Relaxed surfaces of CaCO3 (P63/mmc)

Miller indices refer to the conventional cell with roughly a = 5.2 Å, c = 6.4 Å. A slab's termination, or an adsorbate's site, needn't be the most stable one. Unless it was free, the lattice is the bulk crystal's, which may come from another functional.

A (10-11) slab (12 C, 12 Ca and 36 O atoms), relaxed in r2SCAN with the first 22 atoms held:
60
Lattice="8.2567 0 0 -3.2213 9.7986 0 0 0 26.0346" pbc="T T F"
Ca 5.035 1.655 11.182
Ca 3.425 6.555 11.182
O 2.86 0.94 11.656
O 1.25 5.84 11.656
C 2.166 0.712 12.711
C 0.555 5.611 12.711
O 6.294 0.525 12.796
O 5.378 3.312 12.796
O 4.684 5.425 12.796
O 3.767 8.211 12.796
Ca -0.704 2.483 13.017
Ca -2.314 7.382 13.017
O 1.471 1.654 13.239
O 0.555 4.441 13.239
O -0.139 6.553 13.239
O -1.055 9.34 13.239
C 4.684 4.254 13.323
C 3.073 9.153 13.323
O 3.989 4.026 14.379
O 2.378 8.925 14.379
Ca 1.814 3.311 14.853
Ca 0.203 8.21 14.853
O 2.603 9.516 8.053
O 2.306 3.45 8.384
O 0.404 1.604 8.972
O -1.552 8.687 8.963
Ca 2.62 1.083 9.094
C 2.078 9.032 9.101
C 3.246 3.781 9.181
Ca 4.544 9.292 9.267
Ca 0.889 5.223 9.457
O 4.1 2.891 9.555
O -0.837 6.652 9.555
O 2.612 7.951 9.619
O 3.268 4.978 9.65
C -1.615 7.616 9.698
O 1.163 9.642 9.754
C -0.212 2.178 9.943
O -0.046 3.377 10.303
O 7.234 1.431 10.631
O 5.653 7.592 10.586
O -0.414 2.274 15.448
O -1.995 8.435 15.404
O 5.285 6.488 15.732
C 5.451 7.687 16.091
O 4.076 0.223 16.28
C 6.854 2.25 16.337
O 2.627 1.914 16.415
O 1.971 4.887 16.384
O 6.076 3.214 16.479
O 1.139 6.974 16.48
Ca 4.349 4.642 16.578
Ca 0.695 0.573 16.768
C 3.161 0.833 16.934
C 1.992 6.084 16.854
Ca 2.619 8.783 16.94
O 6.79 1.178 17.072
O 4.835 8.261 17.063
O 2.933 6.416 17.651
O 2.636 0.35 17.982

A (10-11) slab (6 C, 6 Ca and 18 O atoms), relaxed in r2SCAN with the first 10 atoms held:
30
Lattice="5.1572 0 0 2.5786 7.8437 0 0 0 25.5602" pbc="T T F"
Ca 5.157 5.301 11.182
O 5.157 3.011 11.656
C 5.157 2.28 12.711
O 3.691 6.143 12.796
O 6.624 6.143 12.796
Ca 2.579 0.107 13.017
O 1.112 1.914 13.239
O 4.045 1.914 13.239
C 2.579 5.778 13.323
O 2.579 5.047 14.379
Ca 2.579 7.523 7.527
O 2.579 5.503 8.034
O 1.465 0.858 8.743
O 3.692 0.858 8.743
C 2.579 4.674 9.017
C 2.579 0.463 9.299
O 1.463 4.271 9.501
O 3.694 4.271 9.501
Ca 5.157 2.529 9.554
O 5.157 7.569 10.316
Ca 2.579 2.764 15.054
O 2.579 0.444 15.19
C 5.157 7.422 16.178
O 4.037 3.619 16.501
O 6.277 3.619 16.501
O 4.05 7.028 16.629
O 6.265 7.028 16.629
C 5.157 3.985 17.039
Ca 2.579 5.415 17.158
O 5.157 4.735 18.05

A (10-12) slab (8 C, 8 Ca and 24 O atoms), relaxed in r2SCAN with the first 20 atoms held:
40
Lattice="5.1572 0 0 0 11.0167 0 0 0 24.485" pbc="T T F"
O 1.112 7.652 10.124
O 4.045 7.652 10.124
C 0 7.132 10.5
O 0 1.457 10.62
Ca 0 3.774 10.935
Ca 2.579 9.282 10.935
O 0 6.091 11.251
C 0 0.416 11.371
O 1.112 10.912 11.747
O 4.045 10.912 11.747
O 1.467 4.031 12.738
O 3.691 4.031 12.738
C 2.579 3.51 13.114
O 2.579 8.852 13.234
Ca 2.579 0.152 13.55
Ca 0 5.661 13.55
O 2.579 2.469 13.865
C 2.579 7.811 13.985
O 1.467 7.291 14.361
O 3.691 7.291 14.361
O 1.471 0.31 7.734
O 3.686 0.31 7.734
C 2.579 10.782 7.999
O 2.579 5.228 8.164
Ca 0 1.788 8.354
Ca 2.579 7.374 8.436
O 2.579 9.587 8.574
C 2.579 4.107 8.792
O 1.461 3.551 9.108
O 3.696 3.551 9.108
O 1.117 0.376 15.377
O 4.04 0.376 15.377
C 0 10.836 15.693
O 0 5.356 15.911
Ca 0 7.569 16.049
Ca 2.579 2.138 16.131
O 0 9.715 16.321
C 0 4.161 16.486
O 1.108 3.617 16.751
O 4.05 3.617 16.751

A (11-22) slab (12 C, 12 Ca and 36 O atoms), relaxed in r2SCAN with the first 26 atoms held:
60
Lattice="8.2567 0 0 0 8.9326 0 0 0 27.1024" pbc="T T F"
O 5.6 5.313 11.399
O 1.471 8.086 11.399
Ca 7.553 0 11.537
Ca 3.425 4.466 11.537
O 5.378 0.847 11.676
O 1.25 3.619 11.676
C 4.684 1.489 12.544
O 0.555 1.694 12.544
O 4.684 2.773 12.544
C 0.555 2.978 12.544
O 3.989 0.847 13.413
O 8.117 3.619 13.413
Ca 1.814 0 13.551
Ca 5.942 4.466 13.551
O 3.767 5.313 13.69
O 7.896 8.086 13.69
C 3.073 5.955 14.558
O 7.201 6.16 14.558
O 3.073 7.239 14.558
C 7.201 7.444 14.558
O 2.378 5.313 15.426
O 6.507 8.086 15.426
Ca 4.332 0 15.565
Ca 0.203 4.466 15.565
O 2.157 0.847 15.703
O 6.285 3.619 15.703
O 7.895 0.691 7.441
O 2.281 2.972 7.634
Ca 1.829 0.696 7.807
C 7.695 1.065 8.643
O 3.794 1.635 8.564
C 3.158 2.766 8.556
O 6.674 0.736 9.31
O 0.38 1.74 9.27
O 2.503 8.081 9.413
O 3.276 3.61 9.5
Ca 0.85 4.075 9.488
Ca 4.73 8.813 9.753
O 7.281 5.272 9.929
C 2.016 7.415 10.435
O 2.119 6.151 10.463
O 6.301 7.204 10.464
C 6.408 5.914 10.586
C 1.348 1.448 16.516
O 5.637 1.685 16.639
O 1.455 2.738 16.638
C 5.741 2.948 16.667
O 0.476 0.806 17.174
Ca 3.026 4.347 17.349
O 4.48 8.077 17.603
Ca 6.907 8.542 17.614
O 5.253 3.615 17.689
O 1.082 5.202 17.792
O 7.376 6.206 17.832
C 0.061 5.531 18.46
O 3.962 6.102 18.539
C 4.598 7.232 18.547
Ca 5.927 5.162 19.295
O 5.476 7.438 19.468
O 8.118 5.157 19.661

A (11-23) slab (14 C, 14 Ca and 42 O atoms), relaxed in r2SCAN with the first 29 atoms held:
70
Lattice="8.9326 0 0 4.4663 10.0707 0 0 0 27.1753" pbc="T T F"
O 8.086 2.326 11.41
C 5.955 7.225 11.524
O 7.239 7.225 11.524
O 3.619 2.053 11.637
Ca 4.466 4.212 11.937
O 5.313 6.371 12.236
O 1.694 1.199 12.349
C 2.978 1.199 12.349
O 9.779 6.098 12.463
Ca 8.933 8.257 12.762
O 3.619 0.345 13.061
O 2.773 5.244 13.175
C 10.421 5.244 13.175
O 8.086 0.072 13.288
Ca 8.933 2.231 13.588
O 9.779 4.39 13.887
O 10.626 9.289 14
C 11.91 9.289 14
O 5.313 4.117 14.114
Ca 4.466 6.276 14.413
O 12.552 8.435 14.712
C 5.955 3.263 14.826
O 7.239 3.263 14.826
O 8.086 8.162 14.939
Ca 4.466 0.25 15.239
O 5.313 2.409 15.538
O 6.16 7.308 15.651
C 7.444 7.308 15.651
O 9.779 2.136 15.765
O 6.284 9.314 8.025
O 3.843 5.773 8.548
C 1.752 0.321 8.676
Ca 4.613 7.865 8.714
O 2.742 1.147 8.81
C 3.077 4.966 9.142
O 10.738 5.108 9.242
O 0.635 0.676 9.264
Ca 4.728 1.822 9.673
O 3.562 3.887 9.717
O 11.665 8.382 9.736
O 6.253 0.256 10.113
O 8.311 4.036 10.052
C 10.613 9.042 10.053
Ca 1.458 2.726 10.212
Ca 9.03 6.173 10.365
O 9.526 8.454 10.37
O 6.26 3.325 10.582
C 7.528 3.235 10.689
O 5.321 8.095 10.802
Ca 12.953 10.032 11.158
O 2.669 0.963 16.261
C 1.404 1.08 16.312
O 8.104 6.463 16.354
Ca 8.81 4.104 16.45
O 3.592 6.113 16.473
O 0.664 0.206 16.863
Ca 4.157 8.335 16.983
C 3 5.123 17.096
O 5.625 0.243 17.282
O 10.659 5.22 17.309
O 3.648 4.122 17.47
O 7.189 3.238 17.692
Ca 5.082 2.485 17.893
O 11.002 8.368 17.934
C 10.011 9.219 17.965
Ca 9.278 6.681 18.37
O 8.964 8.913 18.616
C 7.121 4.024 18.751
O 8.062 4.9 18.867
O 6.147 3.878 19.53
